Relaxed structures: In0.5625Al0.3125Ga0.125As/GaAs0.4375Sb0.5625 on InAs(110)

Each layer is strained to the substrate's lattice, and an alloy is one quasirandom cell.

Bulk In0.5625Al0.3125Ga0.125As, strained in its (110) plane (5 Al, 16 As, 2 Ga and 9 In atoms), relaxed in r2SCAN+rVV10:
32
Lattice="8.6069 0 0 0 12.172 0 0 0 8.188" pbc="T T T"
As 2.264 4.56 0.936
As 6.34 4.585 0.921
As 2.152 10.553 0.92
In 0.023 0.004 0.96
In 0.014 6.031 0.973
Al 4.286 6.033 0.972
As 6.46 10.643 1.018
In 4.285 12.162 0.967
As 0.007 1.566 3.067
In 2.184 3.057 3.107
In 6.418 3.07 3.109
As 4.299 7.396 3.068
In 2.187 9.047 3.107
In 6.414 9.048 3.112
As 4.291 1.452 3.169
As 8.604 7.511 3.173
As 6.347 10.758 5.135
In 0.021 0.008 5.175
Ga 4.29 0.019 5.174
As 2.151 4.676 5.202
As 6.456 4.699 5.225
Al 4.287 6.045 5.164
Al 0.016 6.061 5.168
As 2.265 10.668 5.225
As 4.304 1.654 7.066
Ga 2.183 3.098 7.125
Al 6.428 3.099 7.129
As 0.103 7.651 7.057
Al 2.188 9.072 7.131
In 6.421 9.051 7.132
As 0.001 1.769 7.16
As 4.202 7.536 7.162

A superlattice of the two layers (10 Al, 46 As, 36 Ga, 18 In and 18 Sb atoms), relaxed in r2SCAN:
128
Lattice="8.6069 0 0 0 12.172 0 0 0 32.8725" pbc="T T T"
As 6.346 4.545 1.014
As 2.253 4.558 1.013
As 2.154 10.526 0.995
As 6.45 10.528 1.02
Al 4.296 5.982 1.087
In 8.606 5.989 1.082
In 0 12.062 1.054
In 4.3 12.064 1.13
As 8.605 1.507 3.12
In 2.181 2.994 3.153
In 6.418 3.009 3.183
As 4.301 7.334 3.171
In 2.185 8.968 3.153
In 6.415 8.969 3.15
As 4.296 1.402 3.276
As 8.603 7.453 3.279
As 6.348 10.696 5.17
In 0.022 12.121 5.235
As 2.15 4.602 5.267
As 6.457 4.637 5.299
Al 0.019 5.994 5.26
Al 4.285 5.975 5.254
As 2.263 10.602 5.274
Ga 4.288 12.127 5.262
As 0.105 7.588 7.141
As 4.306 1.588 7.151
As 0 1.698 7.234
Ga 2.181 3.03 7.196
Al 6.43 3.032 7.193
As 4.201 7.479 7.235
Al 2.187 9.011 7.191
In 6.425 8.992 7.179
As 2.262 4.499 9.192
As 6.342 4.53 9.157
In 0.015 5.973 9.246
Al 4.285 5.97 9.225
As 2.152 10.485 9.174
In 0.023 12.111 9.229
In 4.286 12.093 9.231
As 6.461 10.572 9.266
As 0.004 1.51 11.336
In 6.417 3.016 11.333
As 4.301 7.322 11.323
As 4.294 1.397 11.419
In 2.185 2.997 11.365
In 2.187 8.97 11.358
In 6.413 8.979 11.366
As 8.603 7.44 11.457
Al 4.286 5.986 13.428
As 6.348 10.692 13.384
In 0.025 12.105 13.433
Ga 4.283 12.128 13.414
As 2.154 4.597 13.48
As 6.455 4.614 13.463
Al 0.021 5.992 13.458
As 2.262 10.608 13.456
Al 6.445 2.957 15.321
As 4.294 1.525 15.353
Ga 2.166 3.04 15.43
As 4.19 7.549 15.379
As 0.124 7.59 15.361
In 6.448 9.036 15.428
Al 2.172 9.08 15.406
As 0.014 1.615 15.484
Ga 4.293 12.093 17.286
Ga 0.023 0.01 17.406
As 2.137 4.616 17.395
Sb 6.47 4.646 17.38
Ga 4.19 6.122 17.419
Ga 0.115 6.155 17.383
As 2.143 10.668 17.359
As 6.475 10.749 17.444
Sb 4.275 1.552 19.347
Ga 2.065 3.074 19.333
As 0.032 7.731 19.331
As 4.271 7.734 19.335
Ga 6.457 9.114 19.331
As 0.054 1.535 19.383
Ga 6.569 2.958 19.405
Ga 2.15 9.201 19.399
Ga 4.305 6.247 21.326
Ga 8.605 6.269 21.338
Ga 0.111 0.044 21.368
Sb 2.136 4.69 21.43
Sb 6.473 4.666 21.418
As 2.132 10.7 21.43
Ga 4.186 12.13 21.422
Sb 6.468 10.707 21.457
Sb 0.031 1.57 23.548
Sb 4.264 1.551 23.541
Ga 6.447 3.091 23.54
Sb 0.026 7.734 23.54
Sb 4.274 7.732 23.545
Ga 2.134 9.34 23.532
Ga 2.149 3.202 23.64
Ga 6.467 9.247 23.656
As 2.14 10.705 25.623
As 6.467 10.698 25.645
Ga 4.301 12.048 25.602
As 2.131 4.665 25.65
Sb 6.467 4.654 25.665
Ga 4.193 6.14 25.693
Ga 0.103 6.154 25.666
Ga 0.005 12.127 25.667
As 0.043 1.527 27.602
Sb 4.273 1.547 27.622
Ga 2.06 3.064 27.555
As 0.026 7.741 27.585
As 4.27 7.741 27.605
Ga 6.453 9.099 27.556
Ga 2.146 9.191 27.631
Ga 6.562 2.944 27.679
Ga 0.105 0.056 29.605
Sb 2.133 4.692 29.649
Ga 4.302 6.233 29.572
Ga 8.606 6.265 29.569
Sb 6.473 4.681 29.68
As 2.134 10.697 29.677
Sb 6.464 10.712 29.677
Ga 4.188 12.128 29.697
Sb 0.018 1.646 31.736
Ga 2.162 9.268 31.744
Sb 4.283 1.595 31.777
Ga 2.174 3.19 31.843
Ga 6.431 3.159 31.845
Sb 0.009 7.733 31.75
Sb 4.286 7.652 31.821
Ga 6.435 9.202 31.841
